Relaxed structures from a DFT study of interstitial C at the Lomer edge dislocation in Si (Fd-3m)

They can include metastable forms and reference structures, such as a clean host or a free molecule. Learned potentials proposed many of the starting structures, and made any amorphous part.

The defect in the dipole's cell (CSi560, charge -2), relaxed in r2SCAN:
561
Lattice="19.118 -19.3038 -1.9265 19.1181 19.3038 1.9234 0 0 15.3992" pbc="T T T"
Si 26.777 -0.717 -0.07
Si 19.145 -17.247 -0.002
Si 21.179 -15.872 -0.003
Si 17.321 -15.847 -0.003
Si 15.874 -11.681 -0.001
Si 19.612 -11.748 -0.003
Si 23.461 -11.746 -0.004
Si 12.098 -11.56 -0.001
Si 21.543 -10.36 -0.004
Si 25.446 -10.387 -0.004
Si 10.179 -10.275 -0.001
Si 14.028 -10.298 -0.001
Si 17.769 -10.324 -0.002
Si 8.272 -6.458 0
Si 12.12 -6.459 -0.001
Si 15.832 -6.306 -0.001
Si 19.539 -6.204 -0.005
Si 23.4 -6.19 -0.007
Si 27.351 -6.07 -0.008
Si 31.272 -6.065 -0.005
Si 10.197 -5.228 0
Si 6.488 -5.009 0
Si 13.908 -5.012 0
Si 17.596 -4.819 -0.002
Si 21.41 -4.825 -0.006
Si 25.301 -4.776 -0.012
Si 33.319 -4.745 -0.002
Si 29.318 -4.616 -0.011
Si 9.015 -1.234 -0.001
Si 11.401 -1.233 0.001
Si 5.403 -0.759 0
Si 15.013 -0.753 0
Si 1.518 -0.704 0.001
Si 18.9 -0.691 0.009
Si 22.746 -0.706 0.006
Si 35.868 -0.665 0
Si 31.909 -0.548 0.001
Si 18.818 -18.593 1.923
Si 17.546 -14.492 1.921
Si 21.374 -14.502 1.921
Si 19.506 -13.117 1.92
Si 23.383 -13.149 1.92
Si 15.793 -12.998 1.921
Si 10.187 -8.996 1.926
Si 14.04 -9.01 1.923
Si 17.778 -8.987 1.923
Si 21.549 -8.97 1.921
Si 25.446 -8.956 1.921
Si 29.307 -8.949 1.923
Si 8.255 -7.732 1.925
Si 12.123 -7.736 1.924
Si 15.889 -7.623 1.923
Si 19.63 -7.571 1.921
Si 23.472 -7.588 1.921
Si 27.376 -7.511 1.922
Si 10.203 -3.982 1.925
Si 6.587 -3.708 1.924
Si 13.825 -3.707 1.924
Si 17.418 -3.459 1.922
Si 21.232 -3.463 1.921
Si 25.181 -3.396 1.921
Si 33.444 -3.348 1.924
Si 29.326 -3.173 1.923
Si 8.514 -2.467 1.924
Si 11.896 -2.47 1.925
Si 4.981 -2.092 1.925
Si 15.433 -2.09 1.923
Si 19.233 -2.052 1.923
Si 23.088 -2.065 1.922
Si 27.107 -1.988 1.923
Si 35.545 -2.022 1.923
Si 31.542 -1.912 1.923
Si 24.676 1.547 1.922
Si 7.937 1.897 1.924
Si 12.482 1.895 1.924
Si 3.913 2.022 1.924
Si 16.506 2.033 1.924
Si 20.419 2.103 1.924
Si 34.424 2.104 1.922
Si 27.296 2.369 1.923
Si 30.842 2.514 1.923
Si 10.206 3.107 1.925
C 23.786 3.064 1.92
Si 6.032 3.337 1.923
Si 14.379 3.349 1.926
Si 18.354 3.458 1.925
Si 22.106 3.681 1.925
Si 32.809 3.726 1.922
Si 25.364 3.945 1.922
Si 29.041 3.937 1.923
Si 8.253 7.469 1.923
Si 12.126 7.471 1.925
Si 16.028 7.57 1.926
Si 19.846 7.603 1.925
Si 23.592 7.641 1.923
Si 27.358 7.776 1.923
Si 10.192 8.911 1.924
Si 14.05 8.927 1.925
Si 17.928 8.983 1.925
Si 21.704 9.006 1.924
Si 25.432 9.032 1.923
Si 23.674 13.011 1.923
Si 16.095 13.14 1.925
Si 19.963 13.121 1.925
Si 18.095 14.504 1.925
Si 21.917 14.499 1.924
Si 19.174 -17.25 3.847
Si 21.196 -15.872 3.846
Si 17.361 -15.847 3.846
Si 15.872 -11.684 3.846
Si 19.612 -11.749 3.845
Si 23.461 -11.747 3.845
Si 12.09 -11.572 3.837
Si 21.543 -10.361 3.845
Si 25.446 -10.387 3.846
Si 14.021 -10.306 3.841
Si 17.767 -10.325 3.847
Si 12.121 -6.46 3.85
Si 15.832 -6.306 3.848
Si 19.539 -6.205 3.847
Si 23.4 -6.19 3.849
Si 10.197 -5.229 3.85
Si 6.489 -5.009 3.85
Si 13.908 -5.012 3.849
Si 17.596 -4.819 3.846
Si 21.411 -4.826 3.849
Si 9.016 -1.232 3.848
Si 11.402 -1.232 3.849
Si 5.403 -0.757 3.848
Si 15.014 -0.752 3.844
Si 1.518 -0.702 3.848
Si 18.9 -0.692 3.838
Si 22.746 -0.706 3.838
Si 35.868 -0.664 3.845
Si 31.908 -0.547 3.844
Si 7.544 0.547 3.848
Si 12.876 0.546 3.848
Si 3.588 0.669 3.848
Si 16.833 0.673 3.846
Si 20.723 0.726 3.836
Si 34.048 0.76 3.848
Si 28.06 1.203 3.849
Si 30.44 1.245 3.839
Si 10.193 4.565 3.849
Si 6.162 4.733 3.847
Si 14.218 4.742 3.85
Si 32.977 5.022 3.845
Si 29.237 5.216 3.832
Si 8.23 6.021 3.848
Si 12.158 6.024 3.849
Si 31.175 6.446 3.831
Si 23.601 11.7 3.85
Si 18.275 15.874 3.85
Si 22.108 15.854 3.849
Si 20.293 17.255 3.848
Si 10.184 -10.27 3.858
Si 8.273 -6.458 3.851
Si 27.351 -6.07 3.851
Si 31.272 -6.065 3.852
Si 25.301 -4.776 3.854
Si 33.319 -4.744 3.851
Si 29.318 -4.616 3.857
Si 26.776 -0.716 3.916
Si 18.106 4.823 3.851
Si 21.833 4.913 3.885
Si 25.586 5.096 3.912
Si 16.106 6.168 3.851
Si 19.915 6.277 3.878
Si 23.632 6.354 3.873
Si 27.371 6.527 3.866
Si 21.71 10.34 3.851
Si 25.445 10.314 3.85
Si 14.049 10.358 3.851
Si 17.936 10.364 3.855
Si 16.018 11.741 3.852
Si 12.126 11.798 3.85
Si 19.862 11.756 3.85
Si 24.71 0.522 3.993
Si 24.1 2.069 5.741
Si 22.107 3.465 5.744
Si 18.829 -18.592 5.773
Si 17.557 -14.49 5.771
Si 21.38 -14.502 5.771
Si 19.513 -13.116 5.771
Si 23.387 -13.149 5.77
Si 15.802 -12.998 5.772
Si 10.192 -8.993 5.782
Si 14.038 -9.016 5.768
Si 17.776 -8.989 5.772
Si 21.547 -8.972 5.771
Si 25.445 -8.958 5.772
Si 29.308 -8.952 5.774
Si 8.258 -7.73 5.778
Si 12.126 -7.734 5.777
Si 15.886 -7.627 5.77
Si 19.628 -7.573 5.772
Si 23.47 -7.592 5.772
Si 27.376 -7.514 5.775
Si 10.204 -3.98 5.773
Si 6.587 -3.705 5.772
Si 13.826 -3.704 5.771
Si 17.417 -3.456 5.767
Si 21.228 -3.455 5.773
Si 25.177 -3.386 5.783
Si 33.444 -3.341 5.772
Si 29.334 -3.178 5.8
Si 8.514 -2.466 5.772
Si 11.896 -2.467 5.774
Si 4.981 -2.089 5.774
Si 15.432 -2.086 5.77
Si 19.228 -2.042 5.768
Si 23.076 -2.044 5.78
Si 27.124 -1.999 5.839
Si 35.546 -2.018 5.771
Si 31.545 -1.903 5.776
Si 7.939 1.896 5.773
Si 12.469 1.893 5.773
Si 3.925 2.022 5.773
Si 16.467 2.019 5.771
Si 20.313 2.043 5.769
Si 34.488 2.096 5.77
Si 27.592 2.454 5.775
Si 30.963 2.474 5.764
Si 10.203 3.106 5.773
Si 6.037 3.337 5.772
Si 14.36 3.347 5.774
Si 18.301 3.445 5.77
Si 25.678 3.708 5.772
Si 32.889 3.717 5.768
Si 29.27 3.983 5.769
Si 8.254 7.468 5.773
Si 12.126 7.469 5.774
Si 16.028 7.568 5.777
Si 19.84 7.611 5.802
Si 23.591 7.661 5.791
Si 27.365 7.784 5.794
Si 10.192 8.91 5.774
Si 14.049 8.926 5.776
Si 17.922 8.987 5.791
Si 21.698 9.015 5.784
Si 25.438 9.04 5.783
Si 23.675 13.012 5.775
Si 16.095 13.141 5.778
Si 19.964 13.121 5.776
Si 18.096 14.504 5.775
Si 21.917 14.5 5.775
Si 19.18 -17.25 7.698
Si 21.2 -15.871 7.696
Si 17.368 -15.846 7.697
Si 15.875 -11.685 7.698
Si 19.614 -11.749 7.697
Si 23.462 -11.748 7.696
Si 12.106 -11.559 7.699
Si 21.543 -10.362 7.695
Si 25.447 -10.39 7.696
Si 14.033 -10.296 7.699
Si 17.769 -10.326 7.698
Si 8.275 -6.451 7.699
Si 12.126 -6.453 7.698
Si 15.83 -6.309 7.696
Si 19.537 -6.204 7.696
Si 23.394 -6.192 7.698
Si 27.348 -6.07 7.701
Si 31.275 -6.069 7.706
Si 10.201 -5.224 7.699
Si 6.49 -5.004 7.698
Si 13.911 -5.006 7.697
Si 17.593 -4.819 7.694
Si 21.408 -4.823 7.699
Si 25.292 -4.778 7.704
Si 33.315 -4.739 7.699
Si 29.322 -4.624 7.714
Si 9.013 -1.235 7.698
Si 11.397 -1.235 7.699
Si 5.406 -0.758 7.699
Si 14.996 -0.757 7.696
Si 1.525 -0.703 7.699
Si 18.859 -0.706 7.696
Si 22.72 -0.678 7.695
Si 35.882 -0.665 7.697
Si 26.659 -0.576 7.701
Si 31.937 -0.549 7.699
Si 7.545 0.547 7.698
Si 12.866 0.546 7.699
Si 3.592 0.67 7.698
Si 16.809 0.669 7.698
Si 20.675 0.703 7.696
Si 24.528 0.754 7.69
Si 34.071 0.764 7.697
Si 28.1 1.226 7.701
Si 30.48 1.242 7.696
Si 10.195 4.563 7.699
Si 6.165 4.732 7.697
Si 14.22 4.738 7.7
Si 18.108 4.809 7.698
Si 21.919 4.811 7.687
Si 25.582 5.019 7.696
Si 32.99 5.02 7.694
Si 29.283 5.232 7.695
Si 8.232 6.02 7.698
Si 12.16 6.022 7.699
Si 16.112 6.163 7.7
Si 19.969 6.201 7.697
Si 23.66 6.318 7.696
Si 27.366 6.473 7.696
Si 31.205 6.467 7.695
Si 21.71 10.345 7.707
Si 25.447 10.318 7.707
Si 14.05 10.356 7.702
Si 17.934 10.368 7.712
Si 16.016 11.744 7.706
Si 23.602 11.703 7.703
Si 12.127 11.795 7.703
Si 19.861 11.759 7.704
Si 18.275 15.878 7.698
Si 22.108 15.859 7.697
Si 20.293 17.259 7.697
Si 18.829 -18.592 9.623
Si 17.557 -14.491 9.623
Si 21.38 -14.503 9.622
Si 19.513 -13.116 9.622
Si 23.387 -13.149 9.621
Si 15.802 -12.998 9.625
Si 10.192 -8.993 9.616
Si 14.039 -9.013 9.628
Si 17.775 -8.988 9.623
Si 21.545 -8.974 9.621
Si 25.443 -8.96 9.621
Si 29.308 -8.954 9.622
Si 8.258 -7.73 9.62
Si 12.127 -7.732 9.62
Si 15.887 -7.624 9.626
Si 19.627 -7.572 9.621
Si 23.467 -7.595 9.621
Si 27.374 -7.517 9.622
Si 10.202 -3.981 9.625
Si 6.586 -3.706 9.624
Si 13.822 -3.706 9.624
Si 17.409 -3.462 9.62
Si 21.224 -3.449 9.62
Si 25.159 -3.374 9.62
Si 33.443 -3.342 9.624
Si 29.305 -3.143 9.622
Si 8.512 -2.467 9.624
Si 11.894 -2.468 9.625
Si 4.981 -2.089 9.625
Si 15.426 -2.087 9.623
Si 19.216 -2.048 9.622
Si 23.066 -2.031 9.621
Si 35.548 -2.018 9.623
Si 27.052 -1.924 9.622
Si 31.545 -1.903 9.623
Si 7.94 1.896 9.624
Si 12.466 1.893 9.624
Si 3.927 2.022 9.624
Si 16.462 2.017 9.624
Si 20.308 2.041 9.623
Si 24.087 2.082 9.623
Si 34.497 2.099 9.622
Si 27.597 2.467 9.622
Si 30.978 2.476 9.623
Si 10.202 3.106 9.624
Si 6.039 3.337 9.623
Si 14.357 3.346 9.626
Si 18.296 3.442 9.625
Si 22.104 3.465 9.624
Si 25.675 3.716 9.623
Si 32.899 3.722 9.622
Si 29.283 3.985 9.622
Si 8.255 7.466 9.623
Si 12.13 7.467 9.624
Si 16.035 7.562 9.625
Si 19.871 7.564 9.625
Si 23.598 7.629 9.623
Si 27.362 7.75 9.623
Si 10.194 8.906 9.624
Si 14.056 8.92 9.624
Si 17.944 8.961 9.625
Si 21.709 8.995 9.623
Si 25.441 9.019 9.623
Si 29.297 9.016 9.622
Si 23.675 13.021 9.622
Si 16.09 13.15 9.625
Si 19.962 13.129 9.624
Si 18.093 14.51 9.624
Si 21.916 14.506 9.623
Si 19.174 -17.25 11.549
Si 21.196 -15.872 11.547
Si 17.361 -15.848 11.548
Si 15.872 -11.684 11.55
Si 19.61 -11.75 11.548
Si 23.459 -11.748 11.546
Si 21.541 -10.363 11.546
Si 25.445 -10.39 11.546
Si 10.184 -10.27 11.54
Si 17.767 -10.325 11.548
Si 8.272 -6.458 11.548
Si 12.121 -6.459 11.548
Si 15.832 -6.304 11.55
Si 19.537 -6.203 11.545
Si 23.394 -6.191 11.542
Si 27.348 -6.069 11.542
Si 31.276 -6.069 11.539
Si 10.197 -5.228 11.549
Si 6.489 -5.008 11.548
Si 13.908 -5.01 11.55
Si 17.595 -4.815 11.549
Si 21.407 -4.822 11.543
Si 25.292 -4.777 11.537
Si 33.319 -4.743 11.546
Si 29.322 -4.624 11.53
Si 9.013 -1.235 11.549
Si 5.406 -0.758 11.55
Si 14.996 -0.757 11.548
Si 18.858 -0.707 11.548
Si 22.72 -0.678 11.548
Si 35.882 -0.665 11.548
Si 26.659 -0.576 11.542
Si 31.937 -0.549 11.546
Si 7.545 0.547 11.549
Si 3.592 0.67 11.549
Si 34.071 0.764 11.546
Si 28.1 1.226 11.543
Si 30.48 1.243 11.549
Si 10.195 4.563 11.55
Si 6.165 4.732 11.548
Si 25.581 5.019 11.549
Si 29.282 5.232 11.549
Si 8.232 6.02 11.549
Si 23.66 6.318 11.55
Si 27.366 6.473 11.549
Si 31.204 6.467 11.549
Si 21.71 10.345 11.539
Si 25.447 10.319 11.538
Si 14.054 10.35 11.549
Si 17.934 10.369 11.538
Si 16.016 11.744 11.543
Si 23.602 11.704 11.542
Si 12.133 11.786 11.549
Si 19.861 11.76 11.544
Si 18.276 15.877 11.55
Si 22.109 15.858 11.549
Si 20.294 17.258 11.548
Si 12.09 -11.572 11.56
Si 14.021 -10.305 11.555
Si 11.397 -1.234 11.551
Si 1.525 -0.704 11.55
Si 12.866 0.546 11.55
Si 16.809 0.669 11.551
Si 20.675 0.703 11.55
Si 24.527 0.754 11.556
Si 14.221 4.738 11.551
Si 18.108 4.809 11.551
Si 21.919 4.811 11.561
Si 32.99 5.02 11.55
Si 12.161 6.022 11.55
Si 16.112 6.163 11.551
Si 19.969 6.201 11.553
Si 29.335 -3.177 13.444
Si 27.124 -1.999 13.406
Si 19.84 7.612 13.446
Si 18.818 -18.594 13.473
Si 17.545 -14.491 13.474
Si 21.373 -14.503 13.472
Si 19.506 -13.117 13.473
Si 23.383 -13.149 13.471
Si 15.793 -12.997 13.475
Si 10.187 -8.996 13.471
Si 14.04 -9.009 13.474
Si 17.777 -8.987 13.472
Si 21.547 -8.972 13.47
Si 25.445 -8.958 13.469
Si 29.308 -8.951 13.47
Si 8.255 -7.732 13.473
Si 12.123 -7.735 13.473
Si 15.888 -7.623 13.473
Si 19.628 -7.572 13.47
Si 23.47 -7.591 13.469
Si 27.376 -7.513 13.468
Si 10.203 -3.982 13.474
Si 6.586 -3.708 13.474
Si 13.824 -3.706 13.475
Si 17.417 -3.455 13.476
Si 21.227 -3.456 13.469
Si 25.177 -3.385 13.458
Si 33.446 -3.345 13.473
Si 8.513 -2.468 13.474
Si 11.894 -2.469 13.475
Si 4.981 -2.091 13.474
Si 15.43 -2.087 13.474
Si 19.228 -2.041 13.478
Si 23.075 -2.045 13.463
Si 35.547 -2.02 13.472
Si 31.547 -1.905 13.468
Si 7.939 1.896 13.474
Si 12.469 1.893 13.475
Si 3.925 2.021 13.475
Si 16.467 2.019 13.477
Si 20.312 2.043 13.476
Si 24.099 2.069 13.506
Si 34.489 2.096 13.473
Si 27.591 2.454 13.469
Si 30.963 2.474 13.481
Si 10.203 3.106 13.476
Si 6.037 3.336 13.473
Si 14.36 3.347 13.477
Si 18.301 3.445 13.48
Si 22.106 3.465 13.505
Si 25.677 3.708 13.473
Si 32.889 3.717 13.477
Si 29.269 3.983 13.476
Si 8.253 7.466 13.473
Si 12.127 7.467 13.474
Si 16.03 7.566 13.473
Si 23.591 7.662 13.455
Si 27.365 7.784 13.451
Si 10.193 8.907 13.474
Si 14.052 8.922 13.475
Si 17.922 8.988 13.459
Si 21.698 9.016 13.462
Si 25.438 9.041 13.463
Si 23.675 13.012 13.471
Si 16.095 13.142 13.472
Si 19.964 13.122 13.473
Si 18.096 14.505 13.474
Si 21.917 14.501 13.473
Si 24.71 0.52 15.251
Si 25.586 5.096 15.333
Si 7.544 0.546 15.399
Si 12.876 0.545 15.4
Si 3.588 0.668 15.399
Si 16.832 0.672 15.402
Si 20.723 0.727 15.41
Si 34.048 0.76 15.395
Si 28.06 1.203 15.395
Si 30.44 1.243 15.406
Si 10.193 4.565 15.399
Si 6.161 4.732 15.398
Si 14.219 4.742 15.401
Si 18.106 4.823 15.399
Si 21.832 4.914 15.364
Si 32.977 5.023 15.399
Si 29.237 5.216 15.412
Si 8.229 6.021 15.399
Si 12.158 6.024 15.401
Si 16.106 6.168 15.401
Si 19.914 6.278 15.37
Si 23.632 6.354 15.372
Si 31.175 6.446 15.412
Si 27.371 6.527 15.379
Si 21.71 10.34 15.396
Si 25.445 10.314 15.395
Si 14.05 10.356 15.398
Si 17.936 10.364 15.395
Si 16.018 11.741 15.397
Si 23.601 11.7 15.396
Si 12.127 11.796 15.396
Si 19.862 11.756 15.397
Si 18.276 15.875 15.4
Si 22.108 15.855 15.399
Si 20.293 17.256 15.398
